Relaxed surfaces of SiNi2Be3 (P-3m1)

Miller indices refer to the conventional cell with roughly a = 3.7 Å, c = 4.6 Å. A slab's termination, or an adsorbate's site, needn't be the most stable one. Unless it was free, the lattice is the bulk crystal's, which may come from another functional.

A (01-12) slab (18 Be, 12 Ni and 6 Si atoms), relaxed in PBEsol:
36
Lattice="3.719 0 0 0 7.9271 0 0 0 23.434" pbc="T T F"
Si 0 7.865 6.845
Ni 1.859 1.219 7.079
Be 0 2.578 7.089
Be 1.859 4.106 7.112
Be 0 5.348 7.149
Ni 1.859 6.55 7.144
Si 1.859 2.589 8.827
Ni 0 3.931 8.859
Be 1.859 5.314 8.919
Be 0 6.693 8.927
Ni 0 1.212 8.963
Be 1.859 7.884 8.951
Be 1.859 1.286 10.765
Be 0 2.557 10.82
Ni 1.859 3.865 10.77
Si 0 5.227 10.757
Ni 1.859 6.585 10.765
Be 0 7.914 10.8
Be 1.859 2.601 12.614
Be 1.859 5.171 12.634
Ni 0 1.293 12.664
Be 0 3.873 12.669
Ni 0 6.501 12.669
Si 1.859 7.858 12.677
Ni 1.859 3.947 14.471
Be 0 5.201 14.483
Be 1.859 6.392 14.507
Be 0 7.771 14.515
Ni 1.859 1.228 14.575
Si 0 2.57 14.607
Be 0 1.053 16.322
Be 1.859 2.581 16.345
Ni 0 6.535 16.29
Be 1.859 7.738 16.285
Ni 0 3.94 16.355
Si 1.859 5.22 16.589

A (11-20) slab (18 Be, 12 Ni and 6 Si atoms), relaxed in PBEsol:
36
Lattice="4.6202 0 0 0 6.4414 0 0 0 23.2774" pbc="T T F"
Si 0 3.221 6.75
Be 3.172 0.991 6.99
Be 1.448 5.45 6.99
Ni 0.966 1.228 7.129
Ni 3.654 5.213 7.129
Be 2.31 3.221 7.162
Si 0 0 8.764
Be 2.31 0 8.789
Ni 3.852 2.19 8.807
Ni 0.768 4.252 8.807
Be 1.615 2.163 8.987
Be 3.006 4.278 8.987
Be 3.051 1.109 10.65
Be 1.569 5.333 10.65
Ni 0.8 1.04 10.726
Si 0 3.221 10.691
Ni 3.82 5.401 10.726
Be 2.31 3.221 10.836
Be 2.31 0 12.442
Si 0 0 12.587
Be 1.569 2.112 12.627
Ni 3.82 2.18 12.551
Ni 0.8 4.261 12.551
Be 3.051 4.33 12.627
Be 3.006 1.057 14.29
Be 1.615 5.384 14.29
Ni 0.768 1.031 14.471
Si 0 3.221 14.513
Be 2.31 3.221 14.489
Ni 3.852 5.41 14.471
Be 2.31 0 16.115
Ni 3.654 1.993 16.149
Ni 0.966 4.449 16.149
Be 1.448 2.229 16.287
Be 3.172 4.212 16.287
Si 0 0 16.527

A (01-11) slab (30 Be, 20 Ni and 10 Si atoms), relaxed in PBEsol with the first 22 atoms held:
60
Lattice="5.931 0 0 2.3319 7.0629 0 0 0 27.1906" pbc="T T F"
Ni 4.124 2.555 11.374
Ni 5.29 6.086 11.374
Be 4.73 0.396 11.81
Be 5.896 3.928 11.81
Be 6.463 1.782 12.274
Be 7.629 5.314 12.274
Be 2.265 3.168 12.739
Be 3.431 6.7 12.739
Ni 2.871 1.01 13.174
Ni 4.037 4.542 13.174
Si 4.664 2.377 13.595
Si 5.83 5.908 13.595
Ni 5.29 0.212 14.016
Ni 6.456 3.743 14.016
Be 1.131 1.585 14.452
Be 2.297 5.116 14.452
Be 2.864 2.971 14.916
Be 4.03 6.502 14.916
Be 3.431 0.825 15.381
Be 4.597 4.357 15.381
Ni 5.203 2.198 15.817
Ni 6.369 5.73 15.817
Be 4.286 6.384 7.364
Be 3.586 0.786 7.672
Be 4.696 4.229 7.663
Ni 6.326 5.664 7.906
Si 5.783 0 8.058
Si 1.189 3.519 8.141
Ni 5.311 2.173 8.179
Ni 1.691 1.28 8.657
Ni 2.878 4.999 8.656
Be 3.418 2.776 8.945
Be 4.788 6.252 9.332
Be 4.245 0.697 9.717
Be 5.382 4.015 9.686
Be 7.006 5.533 10.066
Be 5.956 1.971 10.221
Ni 1.724 3.375 10.468
Ni 2.841 6.881 10.475
Si 2.312 1.196 10.908
Si 3.501 4.724 10.895
Si 5.85 0.026 16.282
Si 6.992 3.561 16.296
Ni 1.721 1.403 16.715
Ni 2.839 4.91 16.723
Be 4.538 6.313 16.97
Be 3.487 2.752 17.125
Be 3.917 0.525 17.473
Be 5.112 4.269 17.504
Be 5.706 2.032 17.858
Be 7.076 5.508 18.246
Ni 1.684 3.286 18.534
Ni 2.871 7.005 18.533
Si 3.374 4.765 19.05
Ni 5.182 6.112 19.012
Si 2.379 1.222 19.133
Ni 4.168 2.621 19.285
Be 4.576 0.435 19.518
Be 5.797 4.055 19.527
Be 6.208 1.9 19.826

A (0001) slab (18 Be, 12 Ni and 6 Si atoms), relaxed in PBEsol with the first 14 atoms held:
36
Lattice="3.719 0 0 0 6.4414 0 0 0 27.8406" pbc="T T F"
Be 0 0 11.61
Be 1.859 3.221 11.61
Be 0 2.147 12.338
Be 1.859 5.368 12.338
Ni 1.859 1.074 13.116
Ni 0 4.294 13.116
Si 0 0 13.92
Si 1.859 3.221 13.92
Ni 0 2.147 14.725
Ni 1.859 5.368 14.725
Be 1.859 1.074 15.502
Be 0 4.294 15.502
Be 0 0 16.23
Be 1.859 3.221 16.23
Be 0 6.317 7.267
Be 1.859 5.198 7.741
Be 0 2.092 7.872
Ni 1.859 0.895 8.322
Ni 0 4.356 8.553
Si 1.859 3.137 8.918
Si 0 0.043 9.443
Ni 0 2.239 10.123
Ni 1.859 5.295 10.094
Be 1.859 1.06 10.837
Be 0 4.327 10.913
Be 1.859 5.335 16.927
Be 0 2.161 17.004
Ni 1.859 0.981 17.718
Ni 0 4.367 17.747
Si 1.859 3.178 18.398
Si 0 0.084 18.923
Ni 1.859 5.306 19.288
Ni 0 2.326 19.518
Be 1.859 1.129 19.969
Be 0 4.465 20.099
Be 1.859 3.345 20.574
